Relaxed structures: Mo3Re on amorphous HfSiO4

The learned potential PET-MAD made the oxide and the electrode by melting and quenching. DFT then relaxed the atoms toward forces of 0.1 eV/Å.

A periodic stack of oxide and electrode (Hf19Mo59O76Re20Si19), relaxed in r2SCAN:
193
Lattice="10.5 0 0 0 10.5 0 0 0 27.5209" pbc="T T T"
Si 9.904 2.134 0.348
O 6.667 2.726 0.262
O 5.501 9.644 0.434
O 0.879 1.435 0.555
O 1.703 9.332 0.622
Si 6.83 8.795 0.951
Hf 5.481 1.274 1.072
O 3.896 6.966 1.113
Hf 10.167 8.517 1.099
O 8.3 9.52 1.097
O 0.349 6.685 1.433
O 5.861 5.231 1.496
O 3.495 1.32 1.679
O 9.001 2.063 1.67
Si 4.381 5.708 2.002
Hf 7.172 3.874 2.056
O 3.28 4.493 2.066
O 8.853 4.956 2.078
Hf 1.851 0.189 2.237
O 6.736 0.643 2.387
O 6.474 8.203 2.427
O 10.44 9.997 2.483
O 5.394 2.757 2.559
Si 9.886 6.068 2.597
O 8.994 7.509 2.689
Hf 8.611 0.413 3.005
Hf 3.542 2.848 3.093
O 2.897 9.347 3.184
Si 7.646 7.995 3.52
O 4.505 6.1 3.563
O 1.819 1.518 3.774
O 7.043 4.175 4.045
O 0.085 5.824 4.022
O 8.043 9.339 4.302
O 7.312 6.808 4.494
O 9.215 1.33 4.589
Si 2.936 8.991 4.778
O 3.503 2.633 5.127
Si 6.991 5.355 5.092
Si 4.267 6.421 5.113
O 1.589 8.19 5.136
O 4.196 8.038 5.214
Si 2.434 1.426 5.358
O 3.104 10.447 5.5
O 2.93 5.693 5.705
Hf 1.01 6.366 5.731
O 5.534 5.658 5.838
O 1.23 1.544 6.448
O 7.979 5.269 6.364
Hf 9.651 1.377 6.494
O 0.074 4.832 6.8
Mo 7.994 9.354 6.813
O 8.668 2.99 6.976
O 0.302 7.336 7.423
Si 9.081 4.542 7.482
Mo 6.045 0.556 7.67
Mo 3.328 4.755 7.934
Mo 6.659 6.062 7.981
Mo 8.959 7.519 8.415
Mo 1.583 0.817 8.604
Mo 7.411 2.426 8.705
Mo 1.104 5.692 8.691
Mo 6.39 8.716 8.65
Mo 1.165 8.812 8.677
Mo 3.716 9.627 8.81
Mo 8.838 10.497 8.923
Mo 4.28 2.227 8.974
Mo 4.289 6.747 9.235
Re 5.852 4.264 9.518
Mo 8.784 4.634 9.963
Mo 6.077 0.524 10.191
Re 9.823 2.228 10.297
Re 3.16 4.615 10.402
Re 7.006 6.698 10.365
Re 1.827 2.238 10.716
Re 10.009 7.396 10.681
Mo 2.308 7.645 10.723
Re 0.273 9.952 10.713
Mo 7.903 9.015 11.006
Mo 3.258 0.035 11.075
Re 0.738 4.899 11.072
Mo 5.016 8.5 11.155
Re 4.537 2.604 11.444
Re 7.173 3.085 11.63
Mo 5.495 5.293 12.014
Mo 8.598 0.817 12.073
Mo 8.62 5.827 12.232
Mo 5.851 0.439 12.706
Mo 0.713 1.112 12.776
Mo 9.761 3.397 12.898
Mo 3.406 6.446 12.934
Mo 1.719 9.062 12.943
Mo 2.422 3.921 12.98
Re 9.544 8.824 12.984
Re 0.695 6.612 13.055
Re 6.651 7.69 13.067
Re 3.255 1.252 13.478
Mo 5.094 3.154 13.913
Mo 4.42 9.121 13.881
Mo 7.252 4.627 14.124
Mo 7.565 1.875 14.331
Mo 8.698 6.662 14.723
Mo 9.752 0.436 14.843
Mo 1.156 2.643 14.926
Mo 7.388 9.468 14.906
Mo 5.584 6.491 15.104
Mo 0.863 5.402 15.213
Mo 2.741 7.524 15.174
Mo 2.257 10.313 15.422
Mo 10.473 8.352 15.477
Mo 5.331 0.637 15.56
Mo 3.484 4.91 15.654
Mo 9.275 3.599 15.756
Mo 3.351 2.204 16.299
Re 6.052 3.409 16.253
Mo 4.779 8.617 16.673
Re 7.726 7.866 16.814
Re 8.074 1.365 16.894
Re 7.606 5.3 16.933
Re 0.446 1.394 17.164
Mo 10.183 6.219 17.324
Re 1.755 8.611 17.32
Mo 9.553 9.653 17.328
Mo 1.185 3.793 17.474
Mo 2.359 6.247 17.735
Mo 5.469 6.239 17.821
Mo 6.52 9.912 17.823
Mo 3.38 0.16 17.859
Mo 8.833 3.428 18.212
Mo 3.969 4.063 18.194
Mo 5.657 1.916 18.277
Mo 2.303 2.202 18.923
Mo 6.302 4.041 19.233
O 6.04 6.782 19.741
O 6.745 9.39 19.938
Si 6.661 7.953 20.688
Hf 6.606 0.658 20.908
O 2.667 6.616 21.095
Hf 4.587 6.138 21.247
O 8.171 7.584 21.17
O 5.9 4.417 21.304
O 10.133 9.534 21.433
O 4.856 0.835 21.568
O 0.1 6.933 21.668
O 5.528 7.817 21.828
Si 9.524 8.09 21.844
O 7.394 2.229 22.04
Si 1.502 6.284 22.139
O 2.422 0.094 22.198
O 1.287 4.721 22.42
O 0.334 2.107 22.524
Si 6.628 3.681 22.536
Si 3.681 1.008 22.628
O 7.323 9.871 22.61
Hf 0.586 0.076 22.8
O 3.18 2.53 22.794
O 8.015 4.386 23.01
O 4.307 5.805 23.186
Hf 9.056 2.687 23.265
O 9.3 8.322 23.531
O 1.785 6.939 23.651
O 5.736 3.33 23.824
Hf 1.702 3.368 23.766
Si 7.715 8.957 23.855
O 4.242 0.532 24.099
O 9.503 0.756 24.058
O 7.02 7.576 24.307
O 1.043 9.638 24.568
O 10.114 3.676 24.686
Hf 3.506 6.109 24.893
O 7.738 2.122 25.055
Hf 0.509 7.642 25.111
O 2.463 4.503 25.151
Si 8.524 0.747 25.341
O 2.064 1.617 25.27
O 7.745 9.848 25.277
Si 3.608 1.038 25.48
Hf 6.122 3.311 25.78
O 10.036 6.05 25.82
Si 9.46 4.553 25.933
O 5.185 5.078 25.876
Hf 6.582 6.58 25.906
O 4.765 7.563 25.919
O 7.807 4.75 25.952
O 2.22 7.454 26.142
O 4.688 1.899 26.339
Hf 1.114 0.006 26.445
O 3.202 10.266 26.428
O 9.497 1 26.648
O 10.277 8.864 26.62
O 9.867 3.611 27.213
Hf 3.629 8.371 27.325
O 7.153 7.563 27.466

A periodic stack of oxide and electrode (Hf19Mo59O76Re20Si19), relaxed in r2SCAN:
193
Lattice="10.5 0 0 0 10.5 0 0 0 27.162" pbc="T T T"
O 1.531 7.481 0.038
O 1.169 3.886 0.16
O 2.354 10.378 0.206
O 5.063 0.583 0.309
O 9.023 1.163 0.388
O 3.409 5.223 0.378
O 7.364 8.837 0.689
O 3.493 2.57 0.812
Si 2.565 3.966 0.948
Hf 8.455 7.264 0.891
Hf 5.531 9.233 0.993
Hf 0.947 9.269 0.977
O 9.734 5.577 1.337
O 6.359 3.559 1.619
O 6.98 6.176 1.711
Si 9.551 1.415 1.922
Hf 5.252 2.004 1.866
O 0.363 0.456 2.15
O 9.766 8.284 2.116
O 9.872 2.963 2.177
O 2.254 4.115 2.53
O 6.122 0.23 2.605
Si 6.593 4.87 2.593
O 4.671 8.391 2.564
O 2.075 9.034 2.772
O 8.498 0.971 3.054
Hf 9.682 4.696 3.1
Si 3.444 8.542 3.532
O 4.649 2.466 3.643
O 7.841 4.513 3.574
O 5.299 5 3.578
Si 7.329 0.06 3.731
Si 9.384 8.371 3.741
O 7.866 8.995 3.8
Hf 1.372 0.1 4.08
O 1.591 2.059 4.121
Si 1.931 3.631 4.051
O 9.609 6.806 4.215
O 3.162 7.257 4.439
O 0.649 4.55 4.489
O 10.366 9.397 4.486
O 3.501 9.924 4.502
Si 4.728 3.828 4.568
O 3.172 4.071 4.991
O 6.902 0.635 5.161
O 5.652 3.487 5.86
Si 3.373 6.945 6.04
Hf 10.438 6.149 6.079
O 1.795 10.458 6.115
Si 3.365 10.031 6.205
O 4.593 6.002 6.331
O 1.883 6.584 6.6
O 3.77 8.498 6.612
Hf 6.085 1.676 6.686
O 9.474 4.552 6.657
O 4.355 0.631 6.797
Mo 5.893 5.049 7.626
Mo 8.26 5.628 7.943
Mo 9.27 8.274 7.926
Mo 0.67 10.47 7.947
Mo 9.686 3.258 8.312
Mo 0.93 7.393 8.547
Mo 8.947 0.796 8.61
Mo 2.187 3.904 8.65
Mo 4.287 8.269 8.784
Mo 3.965 1.051 9.229
Mo 6.94 2.072 9.346
Mo 5.084 3.89 9.534
Mo 0.99 1.852 9.721
Mo 6.037 6.815 9.709
Re 2.128 9.419 9.682
Mo 0.433 4.859 10.13
Mo 3.247 6.314 10.08
Re 8.965 7.181 10.112
Mo 7.712 4.8 10.168
Mo 7.066 9.274 10.327
Mo 10.04 9.632 10.369
Re 9.249 2.873 10.857
Mo 3.007 3.514 10.913
Mo 4.469 9.019 11.127
Mo 0.918 7.253 11.247
Re 5.322 1.1 11.285
Re 2.616 0.957 11.491
Mo 7.89 0.821 11.739
Mo 6.401 3.399 12.08
Mo 4.973 5.551 12.056
Re 7.214 6.882 12.215
Mo 9.485 5.47 12.477
Mo 9.169 8.662 12.535
Mo 10.375 0.755 12.56
Mo 0.864 3.106 12.598
Mo 1.594 9.36 12.582
Mo 3.184 7.454 12.825
Mo 2.196 5.146 12.92
Re 6.639 9.449 13.032
Re 3.898 2.682 13.241
Re 8.616 2.956 13.374
Mo 4.279 10.278 13.523
Re 0.616 7.274 13.865
Mo 2.115 0.935 14.197
Mo 5.298 7.365 14.201
Mo 6.285 1.655 14.26
Re 7.267 5.026 14.351
Re 4.767 4.6 14.641
Mo 8.283 0.217 14.718
Mo 8.339 7.434 14.683
Re 10.463 2.008 14.971
Mo 10.32 4.861 15.05
Mo 0.032 9.632 15.142
Re 2.779 6.191 15.35
Mo 2.723 8.962 15.359
Mo 2.293 3.504 15.454
Re 5.655 9.507 15.727
Re 4.24 1.658 15.769
Re 8.207 2.866 15.919
Mo 6.124 6.765 16.498
Mo 0.458 7.395 16.453
Re 1.667 0.9 16.809
Mo 5.932 3.722 16.765
Mo 8.597 5.568 16.902
Mo 8.353 8.629 17.02
Re 6.718 0.864 17.16
Re 0.084 3.257 17.282
Mo 9.526 0.706 17.361
Mo 3.915 5.234 17.478
Mo 3.521 7.894 17.519
Mo 1.3 5.391 17.605
Mo 4.009 10.491 17.801
Mo 2.795 2.96 17.867
Mo 1.102 9.307 17.962
Mo 8.264 2.82 18.339
Mo 5.781 8.645 18.252
Mo 9.557 7.055 18.567
Mo 5.143 2.196 18.657
Mo 8.033 10.119 18.945
O 0.792 9.106 20.081
O 0.614 1.34 20.191
O 10.474 3.965 20.779
O 7.979 4.878 20.787
O 10.004 6.632 20.778
O 5.018 2.757 20.853
Si 0.318 10.442 20.904
Si 0.747 2.621 21.184
O 2.343 2.915 21.212
Si 9.479 5.16 21.261
O 9.226 10.127 21.252
Hf 6.18 4.355 21.418
Si 3.747 2.376 21.8
Hf 0.828 7.902 21.752
O 4.957 5.814 21.878
O 2.834 8.242 21.982
O 3.669 0.812 22.164
O 1.12 10.05 22.309
O 0.055 1.938 22.512
O 1.614 6.117 22.618
O 9.669 5.187 22.908
Hf 3.639 6.703 22.974
O 4.038 3.289 23.133
Hf 8.677 9.82 23.127
O 6.879 4.027 23.204
O 7.485 8.233 23.16
O 7.042 0.459 23.297
Hf 3.131 9.849 23.319
Si 0.663 5.151 23.541
O 10.204 8.264 23.483
O 1.322 3.727 23.632
O 4.791 8.344 23.616
Hf 0.785 1.92 24.334
Si 6.305 8.097 24.251
O 3.484 5.402 24.64
O 2.087 0.384 24.705
Si 6.346 0.406 24.75
O 9.504 0.501 24.721
Si 3.738 3.758 24.656
O 2.37 7.891 24.688
O 4.716 0.55 24.762
O 6.258 6.617 24.915
Hf 6.688 4.667 25.019
O 0.579 5.696 25.079
O 6.593 9.354 25.284
O 2.675 2.746 25.369
Hf 0.326 7.843 25.385
O 5.103 3.608 25.523
O 7.241 1.439 25.686
O 9.907 2.695 25.657
Si 8.859 1.424 25.956
Hf 3.437 1.091 26.349
O 8.093 4.326 26.278
O 9.251 6.786 26.285
Hf 3.204 6.814 26.364
Hf 9.996 4.752 26.646
O 10.253 9.266 26.584
O 4.519 8.084 26.889

A periodic stack of oxide and electrode (Hf19Mo59O76Re20Si19), relaxed in r2SCAN:
193
Lattice="10.5 0 0 0 10.5 0 0 0 26.6461" pbc="T T T"
O 5.263 9.594 0.161
Hf 0.903 2.192 0.306
O 9.441 1.957 0.376
O 2.919 5.524 0.424
Hf 9.805 6.417 0.756
Si 1.758 9.018 0.85
O 7.75 9.778 1.019
O 0.775 7.761 1.067
O 5.061 7.208 1.345
O 0.967 10.402 1.411
Si 4.756 8.799 1.495
O 3.156 8.963 1.709
O 8.384 7.191 1.77
O 7.267 3.106 1.935
O 1.911 2.606 1.984
O 10.27 4.965 2.039
Hf 3.909 5.818 2.007
O 4.484 3.697 2.095
Si 3.271 2.615 2.781
Si 5.987 3.657 2.782
Hf 7.855 8.814 2.774
O 5.681 9.259 2.759
Si 0.276 0.001 2.945
O 4.09 1.271 2.937
O 10.027 1.431 3.077
O 9.714 9.326 3.174
O 6.057 5.234 3.259
O 2.706 6.551 3.325
Hf 8.288 2.092 3.635
Si 10.082 5.091 3.623
O 7.426 0.351 3.739
O 8.501 4.877 4.009
O 1.476 10.447 4.019
O 6.079 2.683 4.064
O 3.04 3.493 4.142
Hf 5.305 0.287 4.224
O 0.148 6.507 4.15
O 0.403 3.912 4.394
Si 7.147 5.711 4.497
O 7.323 7.322 4.529
Si 1.698 6.739 4.581
O 3.882 9.503 4.692
Si 1.849 3.958 5.149
Si 2.358 9.657 5.123
O 1.758 8.153 5.309
O 8.181 2.486 5.573
O 2.115 5.514 5.593
O 6.604 4.958 5.835
O 4.497 1.376 5.868
Hf 6.048 2.808 6.246
Mo 8.32 0.401 6.364
O 1.889 3.029 6.445
Mo 7.328 8.537 6.465
O 2.183 10.41 6.562
Mo 5.514 10.45 7.201
Hf 3.097 1.625 7.575
Mo 8.74 3.016 7.572
O 4.447 3.245 7.551
Mo 10.106 9.507 7.746
Mo 7.295 5.297 7.94
Mo 0.838 3.647 8.155
Mo 3.224 6.813 8.218
Mo 5.58 8.14 8.328
Mo 2.789 9.266 8.293
Mo 7.482 0.347 8.625
Mo 8.432 7.857 8.641
Mo 10.265 1.412 8.717
Mo 5.956 2.66 9.03
Mo 9.589 5.521 9.094
Mo 3.864 4.104 9.349
Re 0.826 8.055 9.623
Re 5.627 5.847 9.658
Re 1.616 5.58 9.751
Mo 4.686 10.363 9.886
Re 8.327 3.127 10.045
Mo 1.612 0.139 10.205
Re 1.784 2.781 10.342
Re 9.201 9.866 10.284
Mo 3.649 7.584 10.621
Mo 6.7 8.418 10.661
Mo 7.901 5.536 11.029
Re 6.871 1.083 11.105
Mo 9.894 1.584 11.399
Re 5.89 3.707 11.526
Mo 9.311 7.55 11.548
Re 4.092 1.84 11.567
Mo 0.097 4.42 11.638
Re 3.127 4.703 11.852
Re 1.28 6.996 12.002
Re 5.505 6.3 12.21
Mo 0.284 9.602 12.387
Mo 2.839 9.617 12.412
Mo 5.323 9.554 12.626
Re 8.038 10.078 12.703
Re 8.477 3.22 12.844
Mo 1.59 2.121 12.865
Re 3.4 7.009 13.369
Mo 7.474 7.585 13.382
Mo 6.34 1.843 13.561
Mo 9.571 6.016 13.747
Mo 4.387 3.998 13.963
Mo 1.587 4.998 13.975
Mo 7.08 4.844 14.132
Mo 3.974 1.025 14.184
Re 9.359 1.073 14.206
Re 1.302 7.921 14.472
Mo 1.334 0.313 14.662
Mo 5.46 7.036 14.779
Mo 9.388 8.858 14.788
Mo 10.091 3.697 15.01
Mo 6.43 9.995 15.246
Mo 3.57 9.007 15.323
Mo 2.511 2.81 15.585
Mo 7.838 2.665 15.933
Mo 3.213 5.86 15.911
Re 0.018 6.596 16.249
Re 5.385 2.192 16.275
Mo 7.616 7.328 16.315
Mo 5.764 4.915 16.405
Mo 0.338 1.709 16.631
Re 8.798 10.485 16.656
Mo 0.992 9.621 16.849
Mo 3.434 0.433 16.865
Mo 1.347 4.46 16.991
Mo 8.525 4.978 17.1
Mo 5.116 8.113 17.154
Mo 2.149 7.567 17.381
Mo 6.463 0.254 17.543
Mo 3.822 3.333 17.828
Mo 9.483 8.303 17.802
Mo 4.058 5.758 18.469
Mo 6.765 4.118 18.67
Mo 6.531 6.5 18.688
O 2.256 6.653 19.265
O 10.446 7.966 19.984
Si 0.969 6.701 20.221
O 0.098 5.308 20.328
O 5.938 9.698 20.348
O 3.253 0.179 20.491
O 7.346 7.22 20.574
O 8.577 9.593 20.572
Hf 8.341 5.137 20.677
O 0.64 10.359 20.911
O 1.61 2.37 20.974
Si 7.205 8.818 20.966
O 4.026 8.132 21.133
Si 10.063 9.177 21.081
Si 4.429 9.678 21.058
Si 1.924 0.802 21.221
O 6.628 4.341 21.201
O 1.559 6.782 21.731
Hf 1.224 4.187 21.801
O 3.179 4.802 21.81
O 9.323 3.545 21.905
O 7.832 1.24 22.431
Hf 5.025 4.152 22.374
O 9.973 8.492 22.534
O 6.973 8.941 22.6
O 4.634 10.231 22.577
Hf 3.471 7.001 22.678
O 5.519 2.353 22.835
O 2.181 0.738 22.892
Si 8.894 2.319 22.895
O 5.239 6.05 23.061
O 0.122 5.398 23.171
O 10.209 1.455 23.263
O 2.172 8.62 23.279
Hf 6.222 0.662 23.416
O 1.613 3.245 23.618
O 7.836 6.024 23.564
Hf 0.633 7.331 23.675
Si 1.193 1.689 23.814
Hf 6.497 7.48 23.877
O 4.567 8.224 24.181
O 2.357 6.228 24.254
O 8.432 3.052 24.358
O 4.233 3.877 24.437
Hf 3.297 9.79 24.419
Hf 9.174 5.024 24.492
O 4.415 1.029 24.811
O 7.071 0.362 25.267
O 1.341 1.114 25.292
O 10.057 6.739 25.334
Si 4.46 2.547 25.43
Hf 2.454 4.584 25.398
O 7.143 8.234 25.556
O 0.644 3.962 26.007
O 2.22 9.174 25.965
O 5.876 2.774 26.163
O 3.106 2.779 26.308
Si 6.867 9.642 26.332
O 8.468 4.808 26.419
Hf 7.853 2.909 26.465

A periodic stack of oxide and electrode (Hf19Mo59O76Re20Si19), relaxed in r2SCAN:
193
Lattice="10.5 0 0 0 10.5 0 0 0 26.4874" pbc="T T T"
O 8.848 1.837 0.187
Si 10.44 1.889 0.451
O 9.73 6.725 0.464
O 3.236 10.179 0.494
O 0.503 0.377 0.639
Hf 4.528 1.587 0.593
O 6.276 2.469 0.76
O 7.074 7.321 0.851
Si 7.809 2.691 1.096
O 8.315 4.211 1.081
O 1.782 4.739 1.181
O 9.179 9.178 1.326
Hf 0.936 6.546 1.389
O 3.996 5.971 1.643
O 1.316 8.762 1.773
Si 10.498 9.884 1.824
O 0.265 2.532 1.918
Si 2.873 9.487 1.944
Hf 8.258 5.986 1.972
O 5.795 0.138 2.125
O 3.305 1.914 2.092
O 4.076 8.479 2.145
O 8.001 1.861 2.582
Hf 2.222 3.418 2.59
O 10.077 6.008 2.88
Si 6.67 1.011 3.174
O 10.3 0.076 3.283
O 7.144 4.96 3.296
Si 3.737 5.985 3.252
Hf 5.672 8.564 3.319
O 7.635 7.594 3.446
O 2.608 10.26 3.356
O 2.128 6.555 3.474
O 3.557 4.425 3.661
Hf 9.949 2.253 3.863
O 0.729 3.824 3.967
O 4.878 6.849 3.986
O 5.889 2.002 4.125
O 7.3 10.292 4.116
Hf 0.651 5.778 4.712
O 4.77 9.582 4.728
O 8.657 3.397 4.797
Si 7.471 4.516 4.79
Si 3.38 10.388 4.818
Si 8.359 7.52 4.904
O 9.949 7.931 4.858
O 3.527 1.396 5.349
O 0.667 1.519 5.285
Hf 0.345 9.861 5.331
O 8.268 5.939 5.416
O 6.3 4.101 5.803
O 2.308 9.613 5.813
Si 7.52 10.151 5.753
O 7.45 8.501 5.877
O 9.049 0.1 6.025
Hf 5.307 2.338 6.021
O 1.762 4.774 6.023
O 6.564 0.64 6.601
Hf 1.691 2.752 6.757
O 3.759 3.343 6.957
Mo 9.032 5.403 7.497
Mo 0.86 5.603 7.664
Mo 1.874 9.738 7.943
Mo 10.048 10.387 8.025
Mo 3.704 5.066 8.183
Mo 7.714 1.764 8.476
Mo 3.941 2.032 8.687
Re 9.89 3.146 8.677
Mo 7.673 7.585 8.674
Mo 10.18 7.912 8.655
Mo 5.394 10.027 8.735
Mo 6.977 4.274 8.827
Mo 4.778 7.344 9.094
Re 2.22 7.383 9.318
Re 1.297 1.412 9.366
Mo 2.016 4.396 9.705
Mo 9.443 5.356 10.034
Re 3.27 9.932 10.096
Mo 5.9 1.522 10.234
Mo 8.011 9.615 10.176
Re 4.863 4.582 10.346
Re 9.326 1.245 10.537
Re 6.804 6.379 10.695
Re 0.571 9.487 10.662
Mo 3.184 2.268 11.015
Mo 7.736 3.49 11.065
Re 5.673 9.182 11.076
Re 9.276 7.623 11.256
Mo 0.413 3.422 11.383
Mo 1.152 6.624 11.51
Re 4.061 7.18 11.512
Re 2.988 4.723 12.224
Re 4.07 0.364 12.443
Re 1.235 0.9 12.396
Mo 7.03 0.474 12.61
Mo 5.271 2.918 12.557
Mo 8.898 5.386 12.809
Mo 2.055 8.869 12.788
Re 9.367 9.87 12.778
Mo 7.219 7.891 12.867
Mo 9.448 2.314 13.023
Mo 5.705 5.527 12.994
Mo 0.797 4.62 13.722
Mo 4.861 8.927 13.809
Mo 2.937 2.604 13.86
Mo 7.262 3.462 13.94
Mo 10.158 7.446 14.026
Mo 2.954 6.439 14.068
Mo 5.637 1.247 14.746
Mo 2.847 0.168 14.879
Re 0.645 2.044 14.948
Re 0.227 9.928 14.944
Mo 7.752 9.075 15.018
Mo 4.631 4.327 15.137
Re 7.46 6.022 15.133
Mo 8.465 1.247 15.206
Mo 9.388 4.14 15.534
Mo 5.249 7.168 15.485
Mo 2.619 8.259 15.731
Re 0.884 6.03 15.921
Mo 2.057 3.745 16.281
Mo 6.714 3.131 16.548
Mo 5.154 9.814 16.482
Mo 3.815 1.78 16.675
Mo 9.152 7.008 16.725
Re 9.035 10.285 17.051
Mo 1.181 0.934 17.225
Mo 3.121 5.895 17.305
Mo 0.552 8.541 17.264
Mo 7.157 8.338 17.368
Mo 5.847 5.665 17.521
Mo 9.57 2.524 17.581
Mo 6.795 0.951 17.662
Mo 8.184 4.962 17.89
Mo 2.833 9.763 17.884
Mo 4.45 7.891 18.007
Mo 4.438 3.721 18.102
Mo 0.336 5.092 18.261
Mo 1.335 3.028 18.742
O 0.201 8.392 19.488
O 6.45 0.981 19.911
O 8.13 9.404 19.97
O 4.561 2.873 20.103
O 0.684 5.8 20.539
Si 9.642 9.222 20.474
Si 0.722 7.383 20.729
Si 6.883 10.125 20.744
Si 5.88 2.26 20.832
O 1.55 3.202 20.825
O 5.58 9.139 20.811
O 7.155 3.192 21.173
O 10.384 10.349 21.307
O 9.727 7.85 21.511
O 1.822 8.156 21.559
Hf 3.202 2.51 21.81
O 4.611 6.954 22.124
O 7.375 0.064 22.198
O 2.683 0.584 22.152
O 5.197 1.757 22.236
Hf 0.609 4.449 22.208
O 3.693 4.432 22.219
Si 5.546 8.264 22.196
O 7.07 7.787 22.373
O 9.106 5.271 22.603
Hf 1.324 9.87 22.632
Si 4.597 5.527 22.912
Hf 7.675 3.772 22.953
O 9.874 3.03 23.233
O 6.095 5.004 23.237
Hf 8.677 7.129 23.186
O 1.814 3.045 23.386
O 1.156 6.017 23.415
O 5.101 9.278 23.41
Hf 6.529 0.562 23.949
O 0.58 0.65 24
Si 0.554 2.245 24.095
O 7.282 2.339 24.179
O 2.38 8.458 24.17
O 3.652 5.97 24.28
Si 2.176 6.812 24.364
O 9.766 8.253 24.403
O 7.498 6.965 24.941
O 4.841 0.64 25.207
Hf 3.998 9.327 25.161
O 7.496 9.88 25.209
O 0.603 2.645 25.681
O 5.044 7.872 25.814
O 2.022 6.627 25.984
Si 6.255 6.798 26.011
Hf 8.623 8.474 26.017
O 5.65 5.341 26.084
O 3.734 3.217 26.268
Hf 3.672 5.135 26.383
